Relaxed structures from a DFT study of a neutral P atom on Si's site in clean Si(001)-2×1, with its top layer of Ge

They can include metastable forms and reference structures, such as a clean host or a free molecule. Learned potentials proposed many of the starting structures, and made any amorphous part.

A slab (Ge16H32PSi207, net moment 1 μB), relaxed in r2SCAN+rVV10 with the first 64 atoms held:
256
Lattice="15.3748 0 0 0 15.3748 0 0 0 32.5" pbc="T T F"
H 1.133 1.922 6
H 2.711 1.922 6
H 4.977 1.922 6
H 6.554 1.922 6
H 8.82 1.922 6
H 10.398 1.922 6
H 12.664 1.922 6
H 14.242 1.922 6
H 1.133 5.766 6
H 2.711 5.766 6
H 4.977 5.766 6
H 6.554 5.766 6
H 8.82 5.766 6
H 10.398 5.766 6
H 12.664 5.766 6
H 14.242 5.766 6
H 1.133 9.609 6
H 2.711 9.609 6
H 4.977 9.609 6
H 6.554 9.609 6
H 8.82 9.609 6
H 10.398 9.609 6
H 12.664 9.609 6
H 14.242 9.609 6
H 1.133 13.453 6
H 2.711 13.453 6
H 4.977 13.453 6
H 6.554 13.453 6
H 8.82 13.453 6
H 10.398 13.453 6
H 12.664 13.453 6
H 14.242 13.453 6
Si 0 1.922 6.968
Si 3.844 1.922 6.968
Si 7.687 1.922 6.968
Si 11.531 1.922 6.968
Si 0 5.766 6.968
Si 3.844 5.766 6.968
Si 7.687 5.766 6.968
Si 11.531 5.766 6.968
Si 0 9.609 6.968
Si 3.844 9.609 6.968
Si 7.687 9.609 6.968
Si 11.531 9.609 6.968
Si 0 13.453 6.968
Si 3.844 13.453 6.968
Si 7.687 13.453 6.968
Si 11.531 13.453 6.968
Si 0 0 8.327
Si 3.844 0 8.327
Si 7.687 0 8.327
Si 11.531 0 8.327
Si 0 3.844 8.327
Si 3.844 3.844 8.327
Si 7.687 3.844 8.327
Si 11.531 3.844 8.327
Si 0 7.687 8.327
Si 3.844 7.687 8.327
Si 7.687 7.687 8.327
Si 11.531 7.687 8.327
Si 0 11.531 8.327
Si 3.844 11.531 8.327
Si 7.687 11.531 8.327
Si 11.531 11.531 8.327
Si 1.922 0 9.681
Si 5.766 0 9.687
Si 9.61 0 9.681
Si 13.453 0 9.69
Si 1.922 3.844 9.681
Si 5.765 3.843 9.687
Si 9.609 3.844 9.681
Si 13.453 3.844 9.687
Si 1.922 7.687 9.681
Si 5.766 7.687 9.687
Si 9.61 7.687 9.681
Si 13.453 7.687 9.688
Si 1.922 11.531 9.681
Si 5.765 11.531 9.687
Si 9.609 11.531 9.681
Si 13.453 11.531 9.687
Si 1.921 1.922 11.037
Si 5.766 1.922 11.048
Si 9.61 1.922 11.037
Si 1.921 5.766 11.037
Si 5.766 5.765 11.047
Si 9.61 5.766 11.037
Si 13.453 5.766 11.049
Si 1.921 9.609 11.037
Si 5.766 9.609 11.047
Si 9.61 9.609 11.037
Si 13.453 9.609 11.048
Si 1.921 13.453 11.037
Si 5.766 13.453 11.048
Si 9.61 13.453 11.037
Si 13.453 1.924 11.051
Si 13.453 13.451 11.051
Si 0.007 1.924 12.404
Si 3.837 1.922 12.4
Si 7.695 1.921 12.4
Si 11.524 1.924 12.404
Si 0.007 5.765 12.402
Si 3.837 5.765 12.399
Si 7.694 5.765 12.399
Si 11.525 5.766 12.402
Si 0.006 9.609 12.402
Si 3.837 9.61 12.399
Si 7.694 9.61 12.399
Si 11.525 9.61 12.402
Si 0.007 13.45 12.404
Si 3.836 13.453 12.4
Si 7.695 13.453 12.4
Si 11.524 13.451 12.404
Si 0.006 0 13.759
Si 3.83 0 13.758
Si 7.696 0 13.758
Si 11.52 0 13.759
Si 0.014 3.847 13.765
Si 3.835 3.844 13.759
Si 7.702 3.843 13.758
Si 11.522 3.847 13.765
Si 0.006 7.687 13.76
Si 3.829 7.688 13.756
Si 7.696 7.687 13.757
Si 11.52 7.688 13.761
Si 0.014 11.527 13.765
Si 3.835 11.532 13.759
Si 7.702 11.531 13.759
Si 11.522 11.528 13.765
Si 1.917 0 15.136
Si 5.762 0 15.094
Si 9.608 0 15.137
Si 13.45 0 15.099
Si 1.929 3.846 15.146
Si 5.769 3.838 15.093
Si 9.609 3.847 15.146
Si 13.456 3.843 15.102
Si 1.919 7.687 15.138
Si 5.762 7.687 15.092
Si 9.605 7.687 15.139
Si 13.45 7.687 15.1
Si 1.929 11.529 15.146
Si 5.769 11.537 15.093
Si 9.609 11.528 15.146
Si 13.456 11.532 15.102
Si 5.766 1.919 16.447
Si 5.765 5.763 16.436
Si 5.765 9.612 16.437
Si 5.766 13.456 16.447
Si 1.919 1.92 16.506
Si 9.614 1.92 16.506
Si 13.454 1.92 16.451
Si 1.921 5.774 16.514
Si 9.608 5.774 16.515
Si 13.452 5.766 16.45
Si 1.921 9.601 16.514
Si 9.608 9.6 16.515
Si 13.452 9.609 16.451
Si 1.919 13.455 16.506
Si 9.614 13.455 16.506
Si 13.454 13.454 16.451
Si 3.872 1.915 17.83
Si 7.661 1.916 17.83
Si 11.564 1.918 17.839
Si 15.345 1.92 17.84
Si 3.887 5.754 17.837
Si 7.642 5.753 17.839
Si 11.561 5.765 17.841
Si 15.343 5.761 17.84
Si 3.887 9.621 17.837
Si 7.642 9.621 17.839
Si 11.561 9.61 17.841
Si 15.343 9.614 17.84
Si 3.872 13.46 17.83
Si 7.661 13.458 17.83
Si 11.564 13.457 17.839
Si 15.345 13.455 17.84
Si 3.905 0 19.197
Si 7.668 0 19.193
Si 11.6 0 19.206
Si 15.348 0 19.202
Si 3.864 3.834 19.19
Si 7.634 3.833 19.195
Si 11.563 3.84 19.194
Si 15.311 3.84 19.201
Si 3.903 7.688 19.191
Si 7.649 7.687 19.189
Si 11.583 7.687 19.197
Si 15.345 7.687 19.188
Si 3.864 11.542 19.19
Si 7.634 11.541 19.195
Si 11.563 11.535 19.194
Si 15.311 11.534 19.202
Si 1.944 0.001 20.468
Si 9.634 0 20.468
Si 1.901 3.84 20.466
Si 9.597 3.837 20.463
Si 1.938 7.688 20.474
Si 9.615 7.687 20.479
Si 1.901 11.538 20.467
Si 9.597 11.537 20.463
Si 5.795 0 20.631
Si 5.742 3.845 20.619
Si 13.429 3.841 20.65
P 5.781 7.687 20.614
Si 5.741 11.529 20.619
Si 13.429 11.533 20.65
Si 13.481 0 20.658
Si 13.473 7.688 20.652
Si 1.928 1.921 21.807
Si 9.615 1.921 21.806
Si 1.91 5.763 21.797
Si 9.61 5.758 21.797
Si 1.91 9.614 21.795
Si 9.611 9.616 21.794
Si 1.929 13.456 21.809
Si 9.616 13.453 21.807
Si 5.772 1.924 22.03
Si 13.457 1.925 22.048
Si 5.758 5.779 22.007
Si 13.448 5.763 22.039
Si 5.758 9.596 22.008
Si 13.448 9.612 22.039
Si 13.457 13.45 22.048
Si 5.772 13.45 22.03
Si 3.779 1.787 23.292
Si 11.452 1.797 23.309
Si 7.767 2.047 23.29
Si 0.091 2.051 23.305
Si 0.077 5.637 23.299
Si 7.762 5.658 23.269
Si 3.755 5.923 23.27
Si 11.443 5.89 23.297
Si 3.755 9.453 23.27
Si 11.442 9.487 23.296
Si 0.078 9.734 23.299
Si 7.763 9.716 23.268
Si 0.09 13.32 23.307
Si 7.767 13.327 23.289
Si 3.779 13.589 23.293
Si 11.452 13.58 23.309
Ge 8.619 -0.001 24.112
Ge 2.95 3.849 24.084
Ge 10.581 3.845 24.111
Ge 0.93 7.685 24.11
Ge 8.612 7.687 24.119
Ge 2.95 11.527 24.085
Ge 10.581 11.532 24.111
Ge 0.942 15.373 24.113
Ge 3.321 0.001 24.906
Ge 10.991 0.001 24.908
Ge 0.578 3.851 24.9
Ge 8.188 3.853 24.885
Ge 3.313 7.689 24.907
Ge 10.987 7.689 24.903
Ge 0.578 11.519 24.9
Ge 8.187 11.521 24.884

A slab (Ge16H32PSi207, net moment 1 μB), relaxed in r2SCAN+rVV10 with the first 64 atoms held:
256
Lattice="15.3748 0 0 0 15.3748 0 0 0 32.5" pbc="T T F"
H 1.133 1.922 6
H 2.711 1.922 6
H 4.977 1.922 6
H 6.554 1.922 6
H 8.82 1.922 6
H 10.398 1.922 6
H 12.664 1.922 6
H 14.242 1.922 6
H 1.133 5.766 6
H 2.711 5.766 6
H 4.977 5.766 6
H 6.554 5.766 6
H 8.82 5.766 6
H 10.398 5.766 6
H 12.664 5.766 6
H 14.242 5.766 6
H 1.133 9.609 6
H 2.711 9.609 6
H 4.977 9.609 6
H 6.554 9.609 6
H 8.82 9.609 6
H 10.398 9.609 6
H 12.664 9.609 6
H 14.242 9.609 6
H 1.133 13.453 6
H 2.711 13.453 6
H 4.977 13.453 6
H 6.554 13.453 6
H 8.82 13.453 6
H 10.398 13.453 6
H 12.664 13.453 6
H 14.242 13.453 6
Si 0 1.922 6.968
Si 3.844 1.922 6.968
Si 7.687 1.922 6.968
Si 11.531 1.922 6.968
Si 0 5.766 6.968
Si 3.844 5.766 6.968
Si 7.687 5.766 6.968
Si 11.531 5.766 6.968
Si 0 9.609 6.968
Si 3.844 9.609 6.968
Si 7.687 9.609 6.968
Si 11.531 9.609 6.968
Si 0 13.453 6.968
Si 3.844 13.453 6.968
Si 7.687 13.453 6.968
Si 11.531 13.453 6.968
Si 0 0 8.327
Si 3.844 0 8.327
Si 7.687 0 8.327
Si 11.531 0 8.327
Si 0 3.844 8.327
Si 3.844 3.844 8.327
Si 7.687 3.844 8.327
Si 11.531 3.844 8.327
Si 0 7.687 8.327
Si 3.844 7.687 8.327
Si 7.687 7.687 8.327
Si 11.531 7.687 8.327
Si 0 11.531 8.327
Si 3.844 11.531 8.327
Si 7.687 11.531 8.327
Si 11.531 11.531 8.327
Si 1.921 0 9.681
Si 5.765 0 9.687
Si 9.61 0 9.681
Si 13.453 0 9.69
Si 1.922 3.844 9.681
Si 5.766 3.843 9.687
Si 9.61 3.844 9.681
Si 13.453 3.844 9.687
Si 1.922 7.687 9.681
Si 5.765 7.687 9.687
Si 9.609 7.687 9.681
Si 13.453 7.687 9.688
Si 1.922 11.531 9.681
Si 5.766 11.531 9.687
Si 9.61 11.531 9.681
Si 13.453 11.531 9.687
Si 1.921 1.922 11.037
Si 5.766 1.922 11.048
Si 9.61 1.922 11.037
Si 1.921 5.766 11.037
Si 5.766 5.765 11.047
Si 9.61 5.766 11.037
Si 13.453 5.766 11.048
Si 1.921 9.609 11.037
Si 5.766 9.609 11.047
Si 9.61 9.609 11.037
Si 13.453 9.609 11.049
Si 1.921 13.453 11.037
Si 5.766 13.453 11.048
Si 9.61 13.453 11.037
Si 13.453 1.924 11.051
Si 13.453 13.451 11.051
Si 0.008 1.924 12.404
Si 3.836 1.922 12.4
Si 7.695 1.921 12.4
Si 11.524 1.924 12.404
Si 0.006 5.765 12.402
Si 3.837 5.765 12.399
Si 7.694 5.764 12.399
Si 11.525 5.766 12.402
Si 0.006 9.609 12.402
Si 3.837 9.61 12.399
Si 7.694 9.61 12.399
Si 11.525 9.61 12.402
Si 0.007 13.45 12.404
Si 3.836 13.454 12.4
Si 7.695 13.453 12.4
Si 11.524 13.451 12.404
Si 0.011 0 13.759
Si 3.835 0 13.758
Si 7.701 0 13.758
Si 11.525 0 13.759
Si 0.009 3.847 13.765
Si 3.829 3.844 13.758
Si 7.696 3.843 13.759
Si 11.517 3.847 13.765
Si 0.012 7.687 13.761
Si 3.835 7.688 13.757
Si 7.702 7.687 13.756
Si 11.525 7.688 13.76
Si 0.009 11.527 13.765
Si 3.829 11.531 13.758
Si 7.696 11.531 13.759
Si 11.517 11.528 13.765
Si 1.923 0 15.137
Si 5.769 0 15.094
Si 9.614 0 15.136
Si 13.456 0 15.099
Si 1.923 3.847 15.146
Si 5.762 3.837 15.093
Si 9.602 3.846 15.146
Si 13.45 3.843 15.102
Si 1.926 7.687 15.139
Si 5.769 7.687 15.092
Si 9.612 7.687 15.138
Si 13.456 7.688 15.1
Si 1.923 11.528 15.146
Si 5.762 11.537 15.093
Si 9.602 11.529 15.146
Si 13.45 11.532 15.102
Si 5.765 1.919 16.447
Si 5.766 5.763 16.437
Si 5.766 9.612 16.437
Si 5.765 13.456 16.447
Si 1.917 1.92 16.506
Si 9.612 1.92 16.506
Si 13.452 1.92 16.451
Si 1.923 5.774 16.515
Si 9.61 5.774 16.514
Si 13.454 5.766 16.45
Si 1.923 9.601 16.515
Si 9.61 9.601 16.514
Si 13.454 9.609 16.45
Si 1.917 13.455 16.506
Si 9.612 13.455 16.506
Si 13.452 13.455 16.451
Si 3.87 1.917 17.83
Si 7.659 1.914 17.83
Si 11.561 1.92 17.84
Si 15.342 1.917 17.839
Si 3.889 5.754 17.839
Si 7.644 5.754 17.837
Si 11.563 5.761 17.84
Si 15.345 5.765 17.841
Si 3.889 9.621 17.839
Si 7.644 9.62 17.837
Si 11.563 9.613 17.84
Si 15.345 9.61 17.841
Si 3.87 13.458 17.83
Si 7.659 13.46 17.83
Si 11.561 13.455 17.84
Si 15.342 13.457 17.839
Si 3.863 0 19.193
Si 7.626 0 19.197
Si 11.558 0 19.202
Si 15.307 0 19.206
Si 3.897 3.834 19.195
Si 7.668 3.833 19.19
Si 11.595 3.841 19.201
Si 15.343 3.84 19.194
Si 3.882 7.688 19.19
Si 7.628 7.687 19.191
Si 11.56 7.687 19.188
Si 15.323 7.687 19.197
Si 3.897 11.542 19.194
Si 7.667 11.541 19.19
Si 11.595 11.535 19.201
Si 15.343 11.535 19.194
Si 1.898 0 20.469
Si 9.588 0 20.468
Si 1.934 3.838 20.463
Si 9.63 3.838 20.466
Si 1.916 7.688 20.48
Si 9.593 7.687 20.474
Si 1.934 11.538 20.463
Si 9.63 11.536 20.466
Si 5.736 0 20.631
Si 5.79 3.846 20.619
P 5.75 7.687 20.614
Si 5.789 11.529 20.619
Si 13.425 0 20.658
Si 13.477 3.842 20.65
Si 13.432 7.687 20.652
Si 13.477 11.533 20.65
Si 1.916 1.922 21.807
Si 9.602 1.92 21.808
Si 1.92 5.758 21.795
Si 9.621 5.762 21.796
Si 1.921 9.617 21.796
Si 9.621 9.613 21.796
Si 1.916 13.454 21.806
Si 9.603 13.454 21.807
Si 5.76 1.925 22.03
Si 13.449 1.924 22.048
Si 5.773 5.778 22.008
Si 13.457 5.763 22.039
Si 5.774 9.596 22.007
Si 13.457 9.611 22.039
Si 5.759 13.45 22.03
Si 13.449 13.45 22.048
Si 0.079 1.795 23.309
Si 7.752 1.786 23.292
Si 3.764 2.048 23.289
Si 11.441 2.053 23.306
Si 11.454 5.64 23.299
Si 3.769 5.658 23.269
Si 0.088 5.888 23.297
Si 7.776 5.921 23.27
Si 0.088 9.485 23.297
Si 7.776 9.452 23.27
Si 3.769 9.716 23.269
Si 11.454 9.736 23.299
Si 3.764 13.327 23.291
Si 11.441 13.322 23.305
Si 0.079 13.578 23.309
Si 7.753 13.587 23.292
Ge 2.912 0 24.111
Ge 10.589 0.001 24.112
Ge 0.95 3.842 24.112
Ge 8.581 3.848 24.087
Ge 2.918 7.687 24.117
Ge 10.6 7.688 24.109
Ge 0.95 11.529 24.112
Ge 8.581 11.525 24.085
Ge 0.54 -0.001 24.908
Ge 8.211 -0.001 24.905
Ge 3.344 3.853 24.886
Ge 10.953 3.854 24.9
Ge 0.544 7.686 24.903
Ge 8.219 7.686 24.907
Ge 3.344 11.521 24.886
Ge 10.953 11.522 24.9

A slab (Ge16H32PSi207, net moment 1 μB), relaxed in r2SCAN+rVV10 with the first 64 atoms held:
256
Lattice="15.3748 0 0 0 15.3748 0 0 0 32.5" pbc="T T F"
H 1.133 1.922 6
H 2.711 1.922 6
H 4.977 1.922 6
H 6.554 1.922 6
H 8.82 1.922 6
H 10.398 1.922 6
H 12.664 1.922 6
H 14.242 1.922 6
H 1.133 5.766 6
H 2.711 5.766 6
H 4.977 5.766 6
H 6.554 5.766 6
H 8.82 5.766 6
H 10.398 5.766 6
H 12.664 5.766 6
H 14.242 5.766 6
H 1.133 9.609 6
H 2.711 9.609 6
H 4.977 9.609 6
H 6.554 9.609 6
H 8.82 9.609 6
H 10.398 9.609 6
H 12.664 9.609 6
H 14.242 9.609 6
H 1.133 13.453 6
H 2.711 13.453 6
H 4.977 13.453 6
H 6.554 13.453 6
H 8.82 13.453 6
H 10.398 13.453 6
H 12.664 13.453 6
H 14.242 13.453 6
Si 0 1.922 6.968
Si 3.844 1.922 6.968
Si 7.687 1.922 6.968
Si 11.531 1.922 6.968
Si 0 5.766 6.968
Si 3.844 5.766 6.968
Si 7.687 5.766 6.968
Si 11.531 5.766 6.968
Si 0 9.609 6.968
Si 3.844 9.609 6.968
Si 7.687 9.609 6.968
Si 11.531 9.609 6.968
Si 0 13.453 6.968
Si 3.844 13.453 6.968
Si 7.687 13.453 6.968
Si 11.531 13.453 6.968
Si 0 0 8.327
Si 3.844 0 8.327
Si 7.687 0 8.327
Si 11.531 0 8.327
Si 0 3.844 8.327
Si 3.844 3.844 8.327
Si 7.687 3.844 8.327
Si 11.531 3.844 8.327
Si 0 7.687 8.327
Si 3.844 7.687 8.327
Si 7.687 7.687 8.327
Si 11.531 7.687 8.327
Si 0 11.531 8.327
Si 3.844 11.531 8.327
Si 7.687 11.531 8.327
Si 11.531 11.531 8.327
Si 1.922 0 9.685
Si 5.765 0 9.687
Si 9.61 0 9.682
Si 13.453 0 9.687
Si 1.922 3.844 9.682
Si 5.765 3.844 9.686
Si 9.609 3.843 9.681
Si 13.453 3.844 9.687
Si 1.922 7.687 9.682
Si 5.766 7.687 9.686
Si 9.609 7.687 9.681
Si 13.453 7.687 9.686
Si 1.922 11.531 9.682
Si 5.765 11.531 9.686
Si 9.609 11.531 9.681
Si 13.453 11.531 9.687
Si 1.922 1.924 11.041
Si 5.765 1.922 11.047
Si 9.609 1.922 11.037
Si 13.454 1.922 11.047
Si 1.922 5.766 11.039
Si 5.765 5.766 11.047
Si 9.609 5.766 11.036
Si 13.453 5.766 11.047
Si 1.922 9.609 11.039
Si 5.765 9.609 11.046
Si 9.609 9.609 11.036
Si 13.453 9.609 11.047
Si 1.922 13.451 11.041
Si 5.765 13.453 11.047
Si 9.609 13.453 11.037
Si 13.453 13.453 11.047
Si 0.004 1.924 12.404
Si 3.84 1.924 12.404
Si 7.693 1.921 12.4
Si 11.526 1.922 12.4
Si 0.005 5.766 12.402
Si 3.839 5.766 12.402
Si 7.693 5.765 12.399
Si 11.525 5.765 12.399
Si 0.005 9.609 12.402
Si 3.839 9.61 12.402
Si 7.693 9.61 12.399
Si 11.525 9.61 12.399
Si 0.004 13.451 12.404
Si 3.84 13.452 12.404
Si 7.693 13.453 12.4
Si 11.526 13.454 12.4
Si 0.007 0 13.76
Si 3.833 0 13.76
Si 7.694 0 13.76
Si 11.52 0 13.759
Si 0.008 3.847 13.765
Si 3.84 3.847 13.764
Si 7.699 3.843 13.758
Si 11.526 3.844 13.759
Si 0.006 7.687 13.761
Si 3.832 7.688 13.76
Si 7.693 7.687 13.757
Si 11.519 7.688 13.757
Si 0.008 11.527 13.764
Si 3.84 11.529 13.764
Si 7.699 11.531 13.758
Si 11.526 11.531 13.759
Si 1.92 0 15.137
Si 5.763 0 15.1
Si 9.606 0 15.136
Si 13.45 0 15.097
Si 1.925 3.843 15.138
Si 5.775 3.846 15.105
Si 9.613 3.837 15.133
Si 13.451 3.848 15.108
Si 1.918 7.687 15.138
Si 5.764 7.687 15.1
Si 9.605 7.687 15.133
Si 13.447 7.687 15.099
Si 1.925 11.532 15.137
Si 5.774 11.529 15.105
Si 9.613 11.537 15.133
Si 13.451 11.527 15.107
Si 13.455 13.454 16.45
Si 1.923 1.922 16.504
Si 5.768 1.922 16.452
Si 9.611 1.92 16.505
Si 13.455 1.921 16.45
Si 1.921 5.765 16.503
Si 5.768 5.772 16.458
Si 9.608 5.762 16.495
Si 13.448 5.775 16.46
Si 1.921 9.61 16.502
Si 5.768 9.603 16.458
Si 9.608 9.612 16.494
Si 13.448 9.6 16.46
Si 1.923 13.453 16.504
Si 5.768 13.453 16.451
Si 9.611 13.455 16.505
Si 3.873 1.921 17.835
Si 7.662 1.918 17.837
Si 11.562 1.916 17.834
Si 15.349 1.921 17.835
Si 3.87 5.763 17.836
Si 7.672 5.752 17.841
Si 11.542 5.757 17.844
Si 15.346 5.762 17.837
Si 3.87 9.613 17.836
Si 7.672 9.623 17.841
Si 11.542 9.617 17.844
Si 15.346 9.613 17.837
Si 3.873 13.454 17.835
Si 7.661 13.456 17.836
Si 11.562 13.459 17.833
Si 15.349 13.454 17.835
Si 3.911 0 19.195
Si 7.67 0 19.198
Si 11.6 0 19.199
Si 15.354 0 19.194
Si 3.87 3.842 19.194
Si 7.627 3.835 19.205
Si 11.562 3.835 19.195
Si 15.312 3.841 19.196
Si 3.907 7.688 19.185
Si 7.668 7.687 19.188
Si 11.565 7.687 19.206
Si 15.337 7.688 19.186
Si 3.87 11.534 19.194
Si 7.626 11.54 19.204
Si 11.562 11.54 19.194
Si 15.312 11.534 19.195
Si 1.949 0.001 20.461
Si 9.64 -0.001 20.466
Si 1.901 3.843 20.462
Si 9.596 3.847 20.463
Si 1.938 7.689 20.463
P 9.608 7.686 20.452
Si 1.901 11.534 20.462
Si 9.596 11.527 20.461
Si 5.794 0 20.639
Si 13.485 0 20.643
Si 5.739 3.839 20.645
Si 13.431 3.839 20.643
Si 5.791 7.687 20.645
Si 5.739 11.535 20.645
Si 13.431 11.535 20.642
Si 13.466 7.687 20.652
Si 1.926 1.922 21.801
Si 9.621 1.923 21.812
Si 1.92 5.766 21.8
Si 9.617 5.782 21.792
Si 1.92 9.611 21.799
Si 9.617 9.592 21.788
Si 9.621 13.45 21.813
Si 1.925 13.455 21.803
Si 5.768 1.916 22.035
Si 13.455 1.919 22.036
Si 5.753 5.767 22.027
Si 13.456 5.762 22.029
Si 5.754 9.607 22.027
Si 13.456 9.613 22.028
Si 5.767 13.458 22.035
Si 13.456 13.455 22.036
Si 3.769 1.79 23.3
Si 11.462 1.787 23.304
Si 0.081 2.049 23.297
Si 7.772 2.034 23.288
Si 0.077 5.634 23.299
Si 7.764 5.683 23.264
Si 3.76 5.897 23.3
Si 11.453 5.917 23.271
Si 3.76 9.478 23.3
Si 11.451 9.46 23.269
Si 0.078 9.736 23.298
Si 7.765 9.691 23.262
Si 0.08 13.322 23.299
Si 7.771 13.339 23.288
Si 3.769 13.584 23.3
Si 11.462 13.589 23.305
Ge 8.629 -0.001 24.123
Ge 2.912 3.841 24.111
Ge 10.612 3.852 24.062
Ge 0.931 7.685 24.112
Ge 8.639 7.687 24.135
Ge 2.912 11.534 24.11
Ge 10.61 11.526 24.061
Ge 0.936 15.372 24.111
Ge 8.255 3.87 24.818
Ge 8.253 11.502 24.819
Ge 3.314 0 24.91
Ge 11.001 0.001 24.914
Ge 0.532 3.84 24.907
Ge 3.309 7.688 24.912
Ge 11.021 7.69 24.914
Ge 0.533 11.529 24.908
